Relaxed structures from a DFT study of an adatom of Sb on free-standing monolayer GaS

They can include metastable forms and reference structures, such as a clean host or a free molecule. Learned potentials proposed many of the starting structures, and made any amorphous part.

A slab (Ga72S72Sb, charge +2, net moment 1 μB), relaxed in HSE06:
145
Lattice="21.5908 0 0 -10.7954 18.6982 0 0 0 21" pbc="T T F"
S 0.003 2.087 7.012
S 3.596 2.076 7.023
S 7.191 2.07 7.036
S 10.8 2.069 7.038
S 14.398 2.075 7.023
S 17.99 2.087 7.012
S -1.799 5.191 7.022
S 1.8 5.192 7.017
S 5.389 5.193 7.035
S 12.605 5.193 7.042
S 16.194 5.192 7.016
S -3.603 8.304 7.034
S 0.005 8.303 7.038
S 3.6 8.309 7.012
S 7.193 8.318 7.036
S 10.8 8.319 7.041
S 14.395 8.311 7.013
S -5.406 11.425 7.033
S 1.808 11.425 7.041
S 5.4 11.426 7.016
S 8.997 11.43 7.023
S 12.594 11.428 7.017
S -7.199 14.544 7.023
S -3.602 14.55 7.036
S 3.602 14.544 7.023
S 7.191 14.536 7.011
S 10.803 14.535 7.012
S 0.003 14.551 7.039
S -8.986 17.657 7.011
S -5.399 17.66 7.017
S -1.799 17.66 7.012
S 1.801 17.661 7.016
S 5.389 17.657 7.011
S 8.997 17.659 7.028
S 8.995 5.193 7.082
S -1.8 11.426 7.073
Ga 0.016 0.008 8.036
Ga 17.978 0.008 8.036
Ga 8.997 15.565 8.036
Ga 3.607 0.001 8.085
Ga 14.386 0 8.085
Ga -1.799 3.117 8.077
Ga 1.805 3.122 8.086
Ga 5.39 3.112 8.089
Ga 8.995 3.091 8.085
Ga 12.603 3.109 8.089
Ga 16.189 3.123 8.085
Ga 0.003 6.219 8.089
Ga 3.586 6.24 8.089
Ga 7.174 6.245 8.085
Ga 10.815 6.244 8.084
Ga 14.41 6.243 8.089
Ga 17.99 6.222 8.089
Ga -1.801 9.328 8.086
Ga 1.811 9.34 8.089
Ga 16.185 9.344 8.089
Ga 5.384 9.355 8.09
Ga 8.994 9.359 8.089
Ga 12.611 9.358 8.089
Ga -3.618 12.475 8.086
Ga 0.016 12.475 8.085
Ga 3.613 12.469 8.089
Ga 7.194 12.458 8.085
Ga 10.799 12.458 8.086
Ga 14.384 12.468 8.089
Ga -8.995 15.581 8.077
Ga -5.407 15.59 8.089
Ga -1.801 15.594 8.089
Ga 1.809 15.591 8.089
Ga 5.399 15.582 8.077
Ga -3.598 18.682 8.09
Ga -0.001 18.681 8.089
Ga 0.123 0.07 10.495
Ga 17.871 0.07 10.495
Ga -1.798 3.121 10.539
Ga 8.997 15.44 10.495
Ga -8.992 15.579 10.539
Ga 5.395 15.58 10.539
Ga 3.625 0.006 10.551
Ga 14.368 0.006 10.552
Ga 1.818 3.135 10.552
Ga 5.394 3.114 10.553
Ga 8.995 3.091 10.557
Ga 12.599 3.112 10.553
Ga 16.176 3.136 10.552
Ga 0.003 6.22 10.551
Ga 3.588 6.242 10.552
Ga 7.174 6.244 10.556
Ga 10.814 6.244 10.557
Ga 14.408 6.245 10.552
Ga 17.99 6.222 10.551
Ga -1.801 9.328 10.556
Ga 1.81 9.34 10.553
Ga 16.185 9.345 10.553
Ga 5.383 9.352 10.552
Ga 8.994 9.354 10.553
Ga 12.612 9.354 10.552
Ga 7.189 12.44 10.552
Ga 10.804 12.44 10.552
Ga -3.618 12.475 10.555
Ga 0.015 12.474 10.557
Ga 3.612 12.469 10.551
Ga 14.385 12.468 10.551
Ga -5.406 15.59 10.551
Ga -1.802 15.594 10.553
Ga 1.809 15.591 10.551
Ga -3.595 18.683 10.552
Ga -0.004 18.682 10.552
S 8.997 17.659 11.479
S 0.006 2.083 11.622
S 3.599 2.077 11.624
S 7.193 2.07 11.609
S 10.799 2.069 11.607
S 14.395 2.077 11.624
S 17.988 2.083 11.622
S -1.799 5.183 11.618
S 1.801 5.195 11.631
S 5.389 5.194 11.61
S 8.995 5.193 11.562
S 12.604 5.194 11.604
S 16.193 5.196 11.631
S -3.603 8.303 11.611
S 0.004 8.302 11.606
S 3.599 8.309 11.633
S 7.192 8.317 11.609
S 10.8 8.318 11.604
S 14.395 8.311 11.633
S -5.406 11.426 11.612
S -1.8 11.426 11.571
S 1.808 11.426 11.604
S 5.397 11.424 11.631
S 8.996 11.427 11.624
S 12.596 11.425 11.631
S -7.205 14.548 11.618
S -3.603 14.549 11.609
S 3.608 14.548 11.617
S 7.195 14.536 11.622
S 10.798 14.536 11.623
S 0.004 14.55 11.605
S -8.989 17.66 11.622
S -5.395 17.659 11.631
S -1.799 17.659 11.633
S 1.797 17.66 11.631
S 5.391 17.661 11.622
Sb 8.997 17.658 13.989

A slab (Ga72S72Sb, charge +1, net moment 2 μB), relaxed in HSE06:
145
Lattice="21.5908 0 0 -10.7954 18.6982 0 0 0 21" pbc="T T F"
S 3.601 2.067 7.042
S 17.965 2.067 7.044
S -1.816 5.201 7.044
S 1.791 5.202 7.042
S -8.998 17.64 7.041
S 8.973 17.64 7.042
S -0.012 2.07 7.064
S 7.189 2.071 7.06
S 10.783 2.071 7.062
S 14.377 2.071 7.061
S 5.39 5.19 7.061
S 8.985 5.188 7.061
S 12.581 5.188 7.061
S 16.176 5.189 7.062
S -3.614 8.307 7.061
S -0.012 8.307 7.061
S 3.589 8.307 7.061
S 7.186 8.304 7.061
S 10.783 8.303 7.061
S 14.38 8.304 7.061
S -5.41 11.42 7.061
S -1.812 11.421 7.062
S 1.787 11.421 7.062
S 5.385 11.42 7.062
S 8.984 11.418 7.061
S 12.582 11.418 7.061
S -7.207 14.532 7.06
S -3.61 14.535 7.062
S -0.012 14.536 7.062
S 3.585 14.535 7.062
S 7.182 14.532 7.061
S 10.783 14.531 7.062
S -5.406 17.65 7.06
S -1.811 17.652 7.062
S 1.786 17.652 7.062
S 5.381 17.65 7.061
Ga 1.809 3.122 8.059
Ga 5.4 3.114 8.119
Ga 8.989 3.113 8.127
Ga 12.577 3.113 8.127
Ga 16.166 3.114 8.12
Ga 19.758 3.122 8.061
Ga -0.012 6.234 8.109
Ga 3.598 6.236 8.12
Ga 7.194 6.231 8.127
Ga 10.783 6.228 8.127
Ga 14.372 6.231 8.127
Ga 17.968 6.236 8.12
Ga -1.815 9.348 8.126
Ga 1.79 9.348 8.126
Ga 5.391 9.345 8.127
Ga 8.986 9.341 8.127
Ga 12.58 9.341 8.127
Ga 16.175 9.345 8.127
Ga 10.783 12.448 8.127
Ga -3.611 12.458 8.128
Ga -0.013 12.46 8.128
Ga 3.586 12.458 8.128
Ga 7.185 12.452 8.127
Ga 14.381 12.452 8.127
Ga -5.407 15.569 8.125
Ga -1.81 15.574 8.128
Ga 1.785 15.574 8.128
Ga 5.382 15.569 8.126
Ga 8.98 15.56 8.12
Ga 12.586 15.56 8.119
Ga -7.202 18.687 8.108
Ga -3.604 18.691 8.125
Ga -0.012 18.692 8.128
Ga 3.579 18.691 8.126
Ga 7.177 18.687 8.109
Ga 10.783 18.665 8.058
Ga 1.923 3.189 10.515
Ga 19.642 3.189 10.517
Ga 10.783 18.533 10.514
Ga 5.419 3.12 10.585
Ga 8.992 3.114 10.589
Ga 12.574 3.114 10.59
Ga 16.147 3.12 10.586
Ga -0.012 6.237 10.57
Ga 3.611 6.249 10.585
Ga 7.197 6.233 10.589
Ga 10.783 6.229 10.59
Ga 14.368 6.233 10.589
Ga 17.954 6.249 10.586
Ga -1.815 9.348 10.587
Ga 1.79 9.348 10.587
Ga 5.393 9.347 10.59
Ga 8.986 9.341 10.59
Ga 12.579 9.341 10.59
Ga 16.173 9.347 10.59
Ga 7.184 12.449 10.59
Ga 10.783 12.444 10.589
Ga 14.382 12.449 10.589
Ga -3.611 12.458 10.59
Ga -0.013 12.46 10.59
Ga 3.586 12.458 10.591
Ga 8.976 15.542 10.586
Ga 12.59 15.541 10.585
Ga -5.407 15.569 10.587
Ga -1.81 15.574 10.59
Ga 1.785 15.574 10.59
Ga 5.382 15.569 10.588
Ga -7.199 18.686 10.569
Ga -3.604 18.691 10.587
Ga -0.012 18.692 10.59
Ga 3.579 18.691 10.588
Ga 7.175 18.685 10.57
S -0.011 2.069 11.471
S -0.012 8.296 11.65
S -5.417 17.656 11.649
S 5.392 17.656 11.65
S 3.594 2.073 11.65
S 7.19 2.07 11.659
S 10.783 2.071 11.659
S 14.375 2.071 11.659
S 17.972 2.072 11.652
S -1.817 5.193 11.652
S 1.792 5.193 11.651
S 5.391 5.19 11.655
S 8.986 5.188 11.659
S 12.58 5.188 11.659
S 16.175 5.19 11.656
S -3.614 8.309 11.659
S 3.589 8.308 11.659
S 7.186 8.305 11.659
S 10.783 8.303 11.659
S 14.379 8.305 11.659
S -5.41 11.42 11.659
S -1.811 11.419 11.657
S 1.786 11.419 11.658
S 5.385 11.42 11.659
S 8.984 11.417 11.659
S 12.582 11.417 11.659
S -7.206 14.531 11.658
S -3.612 14.537 11.657
S -0.013 14.536 11.658
S 3.587 14.537 11.658
S 7.181 14.531 11.659
S 10.783 14.53 11.655
S -9.006 17.646 11.651
S 8.981 17.646 11.652
S -1.813 17.653 11.657
S 1.788 17.653 11.658
Sb -0.001 2.049 13.959

A slab (Ga72S72Sb, charge +1), relaxed in HSE06:
145
Lattice="21.5908 0 0 -10.7954 18.6982 0 0 0 21" pbc="T T F"
S 5.361 17.638 7.243
S 0.027 2.093 7.266
S 3.623 2.076 7.279
S 7.211 2.078 7.298
S 10.804 2.08 7.309
S 14.401 2.088 7.324
S 18.002 2.1 7.287
S -1.797 5.207 7.301
S 1.81 5.216 7.279
S 5.411 5.201 7.295
S 9.006 5.199 7.312
S 12.599 5.197 7.329
S -3.605 8.305 7.327
S -0.002 8.316 7.306
S 3.606 8.322 7.298
S 7.206 8.316 7.312
S 10.8 8.313 7.33
S 14.392 8.305 7.339
S -5.407 11.421 7.329
S -1.81 11.421 7.314
S 1.794 11.424 7.302
S 5.404 11.432 7.309
S 9.001 11.428 7.329
S 12.589 11.427 7.338
S -7.205 14.539 7.326
S -3.608 14.536 7.313
S -0.013 14.535 7.3
S 3.585 14.53 7.286
S 7.21 14.544 7.323
S -8.983 17.655 7.301
S -5.393 17.654 7.305
S -1.803 17.655 7.302
S 1.782 17.653 7.286
S 9.02 17.657 7.287
S 16.192 5.184 7.357
S 10.786 14.547 7.356
Ga 7.172 18.684 8.227
Ga 0.029 0.025 8.328
Ga -1.763 3.129 8.329
Ga 1.84 3.14 8.33
Ga 5.378 15.565 8.338
Ga 3.575 18.689 8.338
Ga 3.615 0.008 8.362
Ga 7.2 0.003 8.368
Ga 10.785 -0.001 8.366
Ga 5.416 3.123 8.356
Ga 9.001 3.12 8.372
Ga 12.586 3.122 8.386
Ga 16.207 3.101 8.379
Ga -3.59 6.236 8.391
Ga 0.016 6.242 8.363
Ga 3.614 6.244 8.356
Ga 7.204 6.237 8.373
Ga 10.794 6.235 8.391
Ga 14.384 6.235 8.408
Ga -1.8 9.348 8.382
Ga 1.803 9.35 8.368
Ga 8.998 9.346 8.391
Ga 12.593 9.348 8.402
Ga 16.19 9.348 8.399
Ga 5.404 9.35 8.372
Ga -3.603 12.462 8.385
Ga -0.007 12.459 8.371
Ga 3.592 12.456 8.365
Ga 7.198 12.455 8.386
Ga 10.793 12.455 8.407
Ga 14.392 12.463 8.399
Ga -8.989 15.587 8.39
Ga -5.398 15.581 8.381
Ga -1.808 15.578 8.371
Ga 1.785 15.573 8.355
Ga 8.99 15.601 8.379
Ga 7.076 18.628 10.666
Ga 3.622 0.014 10.827
Ga 7.199 0.004 10.831
Ga 0.092 0.076 10.787
Ga 1.854 3.147 10.788
Ga 5.416 3.125 10.819
Ga 8.993 3.119 10.835
Ga 12.567 3.12 10.849
Ga -1.688 3.157 10.788
Ga -3.588 6.228 10.85
Ga 0.024 6.246 10.827
Ga 3.616 6.244 10.819
Ga 7.202 6.235 10.835
Ga -1.799 9.346 10.844
Ga 1.804 9.348 10.831
Ga 5.399 9.345 10.835
Ga 7.186 12.439 10.849
Ga -3.602 12.463 10.847
Ga -0.008 12.458 10.833
Ga 3.587 12.452 10.828
Ga -8.995 15.593 10.849
Ga -5.4 15.584 10.843
Ga -1.809 15.578 10.833
Ga 1.778 15.569 10.818
Ga 5.356 15.552 10.798
Ga -0.017 18.695 10.828
Ga 3.552 18.677 10.798
Ga 16.097 3.129 10.863
Ga 10.79 6.234 10.854
Ga 14.379 6.236 10.87
Ga -5.398 9.346 10.861
Ga 8.995 9.343 10.854
Ga 12.592 9.347 10.866
Ga -7.199 12.466 10.86
Ga 10.791 12.45 10.87
Ga 8.959 15.492 10.862
S 18.075 2.005 11.828
S 8.975 17.767 11.827
S 14.367 2.042 11.919
S 0.059 2.111 11.888
S 3.615 2.091 11.884
S 7.199 2.079 11.898
S 10.785 2.069 11.908
S -1.777 5.185 11.903
S 1.819 5.201 11.884
S 5.402 5.196 11.893
S 8.993 5.191 11.91
S 12.588 5.186 11.93
S 16.2 5.176 11.931
S -3.595 8.297 11.919
S 0.006 8.308 11.903
S 3.602 8.311 11.898
S 7.193 8.308 11.91
S 10.792 8.308 11.926
S 14.395 8.307 11.935
S -5.399 11.426 11.923
S -1.802 11.421 11.909
S 1.794 11.422 11.9
S 5.385 11.422 11.908
S 8.986 11.424 11.929
S 12.592 11.429 11.935
S -3.604 14.543 11.909
S -0.009 14.538 11.896
S 3.581 14.535 11.889
S 7.153 14.537 11.919
S -7.206 14.553 11.918
S 10.783 14.557 11.93
S 1.784 17.648 11.889
S 5.366 17.641 11.855
S -8.992 17.682 11.903
S -5.396 17.665 11.903
S -1.805 17.657 11.9
Sb 18.929 0.54 13.757

A slab (Ga72S72Sb, net moment 3 μB), relaxed in HSE06:
145
Lattice="21.5908 0 0 -10.7954 18.6982 0 0 0 21" pbc="T T F"
S -0.001 2.077 6.493
S 3.598 2.079 6.486
S 7.197 2.078 6.483
S 10.796 2.079 6.486
S 14.395 2.077 6.493
S 17.992 2.107 6.487
S -1.797 5.194 6.498
S 1.801 5.193 6.486
S 5.399 5.194 6.482
S 8.995 5.194 6.482
S 12.593 5.193 6.486
S 16.19 5.194 6.498
S -3.599 8.309 6.486
S 0 8.312 6.48
S 3.599 8.31 6.483
S 7.197 8.309 6.482
S 10.795 8.31 6.483
S 14.394 8.312 6.48
S -5.398 11.427 6.484
S -1.799 11.427 6.484
S 1.798 11.426 6.48
S 5.399 11.426 6.485
S 8.995 11.426 6.486
S 12.596 11.426 6.48
S -7.198 14.544 6.486
S -3.598 14.543 6.484
S 0.001 14.544 6.486
S 3.6 14.541 6.498
S 7.197 14.544 6.492
S 10.794 14.541 6.498
S 5.373 17.645 6.487
S 9.021 17.645 6.487
S -8.995 17.662 6.498
S -5.396 17.659 6.48
S -1.801 17.659 6.48
S 1.799 17.662 6.498
Ga 7.197 -0.001 7.547
Ga 17.992 0 7.524
Ga 5.399 3.118 7.549
Ga 8.995 3.118 7.549
Ga 3.601 6.233 7.549
Ga 7.197 6.233 7.549
Ga 10.793 6.233 7.549
Ga -5.398 9.349 7.55
Ga -1.799 9.349 7.549
Ga 1.799 9.35 7.547
Ga 5.399 9.347 7.549
Ga 8.995 9.347 7.549
Ga 12.595 9.35 7.547
Ga -7.197 12.465 7.55
Ga -3.598 12.466 7.549
Ga 0 12.465 7.549
Ga -5.398 15.582 7.55
Ga -1.799 15.582 7.55
Ga 0.003 0.003 7.566
Ga 3.606 0.002 7.552
Ga 10.788 0.002 7.552
Ga 14.391 0.003 7.566
Ga -1.795 3.118 7.565
Ga 1.8 3.117 7.553
Ga 12.594 3.117 7.553
Ga 16.189 3.118 7.566
Ga -3.598 6.235 7.559
Ga 0.005 6.239 7.551
Ga 14.389 6.239 7.552
Ga 3.596 12.458 7.551
Ga 7.197 12.465 7.552
Ga 10.798 12.458 7.551
Ga -8.995 15.581 7.559
Ga 1.798 15.581 7.559
Ga 5.399 15.577 7.565
Ga 8.995 15.577 7.565
Ga 0.002 0.023 10.026
Ga 3.609 0 10.011
Ga 7.197 -0.001 10.009
Ga 10.785 0 10.011
Ga 14.392 0.023 10.026
Ga -1.779 3.108 10.026
Ga 1.81 3.123 10.016
Ga 5.401 3.119 10.01
Ga 8.993 3.119 10.011
Ga 12.584 3.123 10.016
Ga 16.173 3.107 10.026
Ga -3.598 6.232 10.018
Ga 0.005 6.242 10.011
Ga 3.602 6.234 10.01
Ga 7.197 6.233 10.01
Ga 10.792 6.234 10.011
Ga 14.389 6.242 10.011
Ga -5.398 9.35 10.012
Ga -1.799 9.35 10.012
Ga 1.798 9.35 10.009
Ga 5.398 9.345 10.01
Ga 8.996 9.345 10.01
Ga 12.596 9.35 10.009
Ga -7.197 12.465 10.012
Ga -3.598 12.466 10.01
Ga 0 12.465 10.011
Ga 3.593 12.456 10.01
Ga 7.197 12.453 10.016
Ga 10.801 12.456 10.011
Ga -8.997 15.582 10.018
Ga -5.397 15.582 10.012
Ga -1.8 15.582 10.012
Ga 1.8 15.582 10.018
Ga 5.416 15.568 10.026
Ga 8.978 15.568 10.026
S 0.015 2.086 11.102
S 3.605 2.079 11.078
S 7.197 2.077 11.076
S 10.789 2.079 11.078
S 14.379 2.086 11.102
S -1.786 5.205 11.073
S 1.804 5.199 11.078
S 5.4 5.195 11.077
S 8.994 5.195 11.077
S 12.59 5.199 11.078
S 16.18 5.205 11.073
S -3.598 8.313 11.078
S 0.002 8.316 11.079
S 3.598 8.311 11.075
S 7.197 8.308 11.077
S 10.796 8.311 11.076
S 14.392 8.316 11.079
S -5.397 11.427 11.076
S -1.8 11.427 11.076
S 1.796 11.422 11.079
S 5.395 11.42 11.078
S 8.998 11.42 11.078
S 12.598 11.422 11.079
S -7.195 14.542 11.078
S -3.598 14.542 11.076
S -0.002 14.542 11.078
S 3.596 14.526 11.073
S 7.197 14.526 11.101
S 10.798 14.526 11.073
S -8.981 17.665 11.073
S -5.392 17.659 11.079
S -1.805 17.658 11.079
S 1.784 17.665 11.073
S 17.993 2.221 11.161
S 5.274 17.587 11.161
S 9.121 17.587 11.162
Ga 17.993 -0.001 11.905
Sb 17.989 0.005 14.52

A slab (Ga72S72Sb, net moment 1 μB), relaxed in HSE06:
145
Lattice="21.5908 0 0 -10.7954 18.6982 0 0 0 21" pbc="T T F"
S 0.002 2.087 6.996
S 3.598 2.079 7.008
S 7.197 2.078 7.004
S 10.795 2.078 7.003
S 14.394 2.079 7.007
S 17.991 2.089 6.992
S -1.799 5.195 7.01
S 1.8 5.197 7.005
S 5.398 5.196 7.004
S 8.996 5.195 7.004
S 12.594 5.196 7.004
S 16.192 5.198 7.004
S -3.598 8.313 7.007
S 0 8.312 7.007
S 3.599 8.313 7.007
S 7.197 8.312 7.005
S 10.796 8.312 7.005
S 14.394 8.313 7.006
S -5.398 11.429 7.008
S -1.799 11.428 7.008
S 1.8 11.429 7.008
S 5.398 11.428 7.007
S 8.996 11.429 7.008
S 12.595 11.429 7.006
S -7.202 14.546 7.019
S -3.599 14.543 7.008
S 0 14.543 7.008
S 3.602 14.546 7.017
S 7.195 14.545 7.011
S 10.798 14.545 7.012
S -8.99 17.656 6.999
S -5.395 17.658 7.004
S -1.8 17.659 7.005
S 1.796 17.658 7.003
S 5.389 17.655 6.994
S 8.995 17.667 7.032
Ga 0.019 0.012 8.06
Ga 3.603 0 8.072
Ga 7.197 0.001 8.07
Ga 10.795 0.001 8.07
Ga 14.389 -0.001 8.07
Ga 17.968 0.015 8.058
Ga -1.8 3.115 8.069
Ga 1.8 3.12 8.072
Ga 5.399 3.118 8.07
Ga 8.996 3.117 8.069
Ga 12.593 3.118 8.07
Ga 16.192 3.121 8.07
Ga -3.6 6.235 8.072
Ga 0.002 6.235 8.072
Ga 3.6 6.235 8.071
Ga 7.197 6.234 8.07
Ga 10.795 6.234 8.07
Ga 14.393 6.235 8.071
Ga 8.996 9.349 8.071
Ga -5.398 9.351 8.073
Ga -1.799 9.351 8.073
Ga 1.799 9.351 8.073
Ga 5.398 9.35 8.072
Ga 12.594 9.351 8.072
Ga -7.197 12.465 8.077
Ga -3.598 12.466 8.074
Ga 0 12.466 8.074
Ga 3.599 12.465 8.076
Ga 7.196 12.464 8.076
Ga 10.797 12.463 8.075
Ga -8.999 15.588 8.086
Ga -5.396 15.584 8.076
Ga -1.799 15.582 8.073
Ga 1.797 15.584 8.074
Ga 5.399 15.589 8.082
Ga 8.996 15.579 8.066
Ga 0.076 0.024 10.522
Ga 7.197 0.001 10.532
Ga 10.796 0.001 10.532
Ga 17.918 0.028 10.519
Ga 1.802 3.121 10.534
Ga 5.4 3.118 10.531
Ga 8.996 3.117 10.531
Ga 12.593 3.118 10.531
Ga 16.192 3.12 10.533
Ga 19.79 3.107 10.533
Ga -3.599 6.233 10.533
Ga 0.001 6.233 10.534
Ga 3.6 6.234 10.533
Ga 7.197 6.233 10.532
Ga 10.795 6.233 10.532
Ga 14.393 6.234 10.532
Ga -5.397 9.35 10.535
Ga -1.799 9.35 10.535
Ga 1.799 9.35 10.535
Ga 5.398 9.349 10.534
Ga 8.996 9.348 10.533
Ga 12.595 9.349 10.533
Ga -7.197 12.465 10.537
Ga -3.598 12.466 10.536
Ga 0 12.466 10.536
Ga 3.599 12.466 10.537
Ga 7.194 12.461 10.538
Ga 10.799 12.462 10.538
Ga 9.001 15.509 10.527
Ga -5.396 15.584 10.537
Ga -1.799 15.583 10.534
Ga 1.799 15.584 10.536
Ga 5.402 15.593 10.547
Ga -7.198 18.696 10.534
Ga 3.6 18.696 10.533
Ga -9 15.591 10.552
S 8.995 17.663 11.532
S 0.004 2.08 11.607
S 3.6 2.079 11.595
S 7.198 2.079 11.597
S 10.795 2.079 11.597
S 14.392 2.079 11.593
S 17.987 2.081 11.61
S -1.799 5.188 11.594
S 1.801 5.197 11.6
S 5.399 5.195 11.598
S 8.996 5.194 11.597
S 12.594 5.195 11.597
S 16.192 5.196 11.599
S -3.598 8.31 11.6
S 0 8.31 11.6
S 3.599 8.311 11.599
S 7.197 8.31 11.598
S 10.795 8.31 11.598
S 14.394 8.311 11.599
S -5.397 11.427 11.602
S -1.799 11.427 11.601
S 1.799 11.427 11.601
S 5.397 11.424 11.603
S 8.997 11.424 11.599
S 12.596 11.424 11.603
S -7.196 14.544 11.601
S -3.598 14.544 11.601
S 0 14.544 11.601
S 3.6 14.545 11.6
S 7.195 14.537 11.617
S 10.799 14.534 11.623
S -8.984 17.662 11.633
S -5.396 17.661 11.6
S -1.799 17.661 11.597
S 1.798 17.662 11.599
S 5.387 17.663 11.629
Sb 9.025 17.458 14.008

A slab (Ga72S72Sb, net moment 3 μB), relaxed in HSE06:
145
Lattice="21.5908 0 0 -10.7954 18.6982 0 0 0 21" pbc="T T F"
S 0 2.078 6.291
S 3.599 2.078 6.29
S 7.197 2.078 6.29
S 10.796 2.078 6.29
S 14.394 2.078 6.29
S 17.993 2.078 6.291
S -1.799 5.194 6.291
S 1.799 5.194 6.29
S 5.398 5.194 6.29
S 8.996 5.194 6.29
S 12.595 5.194 6.29
S 16.193 5.194 6.29
S -3.598 8.311 6.29
S 0 8.311 6.29
S 3.599 8.311 6.29
S 7.197 8.311 6.289
S 10.796 8.311 6.29
S 14.394 8.311 6.29
S -5.398 11.427 6.29
S -1.799 11.427 6.29
S 1.799 11.427 6.29
S 5.398 11.427 6.29
S 8.996 11.427 6.29
S 12.595 11.427 6.29
S -7.197 14.543 6.29
S -3.598 14.543 6.29
S 0 14.543 6.29
S 3.599 14.543 6.29
S 7.197 14.543 6.29
S 10.796 14.543 6.29
S -8.996 17.66 6.291
S -5.398 17.66 6.29
S -1.799 17.66 6.29
S 1.799 17.66 6.29
S 5.398 17.66 6.291
S 8.996 17.66 6.291
Ga 0 0 7.356
Ga 3.599 0 7.356
Ga 7.197 0 7.355
Ga 10.796 0 7.355
Ga 14.394 0 7.356
Ga 17.993 0 7.357
Ga -1.799 3.117 7.357
Ga 1.8 3.117 7.355
Ga 5.398 3.117 7.355
Ga 8.996 3.117 7.355
Ga 12.595 3.117 7.355
Ga 16.193 3.117 7.355
Ga -3.598 6.233 7.356
Ga 0 6.233 7.356
Ga 3.599 6.233 7.355
Ga 7.197 6.233 7.355
Ga 10.796 6.233 7.355
Ga 14.394 6.233 7.355
Ga -5.398 9.349 7.355
Ga -1.799 9.349 7.355
Ga 1.799 9.349 7.355
Ga 5.398 9.349 7.355
Ga 8.996 9.349 7.355
Ga 12.595 9.349 7.355
Ga -7.197 12.466 7.355
Ga -3.598 12.466 7.355
Ga 0 12.466 7.355
Ga 3.599 12.466 7.355
Ga 7.197 12.466 7.355
Ga 10.796 12.466 7.355
Ga -8.996 15.582 7.356
Ga -5.398 15.582 7.355
Ga -1.799 15.582 7.355
Ga 1.799 15.582 7.355
Ga 5.398 15.582 7.356
Ga 8.996 15.582 7.355
Ga 0 0 9.818
Ga 3.599 0 9.817
Ga 7.197 0 9.817
Ga 10.795 0 9.817
Ga 14.394 0 9.817
Ga 17.992 0 9.818
Ga -1.799 3.117 9.818
Ga 1.8 3.117 9.817
Ga 5.398 3.117 9.817
Ga 8.996 3.117 9.817
Ga 12.595 3.117 9.817
Ga 16.192 3.117 9.816
Ga -3.598 6.233 9.817
Ga 0 6.233 9.817
Ga 3.599 6.233 9.817
Ga 7.197 6.233 9.816
Ga 10.796 6.233 9.817
Ga 14.394 6.233 9.817
Ga -5.398 9.349 9.817
Ga -1.799 9.349 9.817
Ga 1.799 9.349 9.817
Ga 5.398 9.349 9.817
Ga 8.996 9.349 9.816
Ga 12.595 9.349 9.817
Ga -7.197 12.466 9.817
Ga -3.598 12.466 9.817
Ga 0 12.466 9.817
Ga 3.599 12.466 9.817
Ga 7.197 12.466 9.817
Ga 10.796 12.466 9.817
Ga -8.996 15.582 9.817
Ga -5.398 15.582 9.817
Ga -1.799 15.582 9.817
Ga 1.799 15.582 9.817
Ga 5.398 15.582 9.817
Ga 8.996 15.581 9.817
S 0.001 2.078 10.883
S 3.599 2.078 10.882
S 7.197 2.078 10.882
S 10.795 2.078 10.882
S 14.394 2.078 10.882
S 17.991 2.078 10.883
S -1.799 5.195 10.883
S 1.8 5.194 10.882
S 5.398 5.194 10.882
S 8.996 5.194 10.882
S 12.595 5.194 10.882
S 16.193 5.194 10.882
S -3.598 8.311 10.882
S 0 8.311 10.882
S 3.599 8.311 10.882
S 7.197 8.311 10.882
S 10.796 8.311 10.882
S 14.394 8.311 10.882
S -5.398 11.427 10.882
S -1.799 11.427 10.882
S 1.799 11.427 10.882
S 5.398 11.427 10.882
S 8.996 11.427 10.882
S 12.595 11.427 10.882
S -7.197 14.543 10.882
S -3.598 14.543 10.882
S 0 14.543 10.882
S 3.598 14.543 10.883
S 7.197 14.543 10.882
S 10.796 14.543 10.882
S -8.996 17.66 10.883
S -5.397 17.66 10.882
S -1.799 17.66 10.882
S 1.799 17.66 10.882
S 5.397 17.659 10.883
S 8.996 17.659 10.883
Sb 19.793 1.039 14.711
